Relaxed crystal structures

RbBaBi (P63/mmc), relaxed in r2SCAN+rVV10:
{"group": "P6_3/mmc", "cell": {"a": 6.161, "c": 7.555}, "sites": [["Rb", "2a", 0, 0, 0], ["Ba", "2c", "1/3", "2/3", 0.25], ["Bi", "2d", "1/3", "2/3", 0.75]]}

CsBaBi (P63/mmc), relaxed in r2SCAN+rVV10:
{"group": "P6_3/mmc", "cell": {"a": 6.264, "c": 7.616}, "sites": [["Cs", "2a", 0, 0, 0], ["Ba", "2c", "1/3", "2/3", 0.25], ["Bi", "2d", "1/3", "2/3", 0.75]]}

RaBaPb (Pnma), relaxed in r2SCAN+rVV10:
{"group": "Pnma", "cell": {"a": 9.044, "b": 5.751, "c": 10.647}, "sites": [["Ra", "4c", 0.0202, 0.25, 0.1804], ["Ba", "4c", 0.1529, 0.25, 0.5802], ["Pb", "4c", 0.2587, 0.25, 0.8979]]}

RbBaBi (Pnma), relaxed in r2SCAN+rVV10:
{"group": "Pnma", "cell": {"a": 8.97, "b": 5.343, "c": 11.145}, "sites": [["Ba", "4c", 0.0524, 0.25, 0.1696], ["Rb", "4c", 0.1303, 0.25, 0.5562], ["Bi", "4c", 0.2174, 0.25, 0.8702]]}
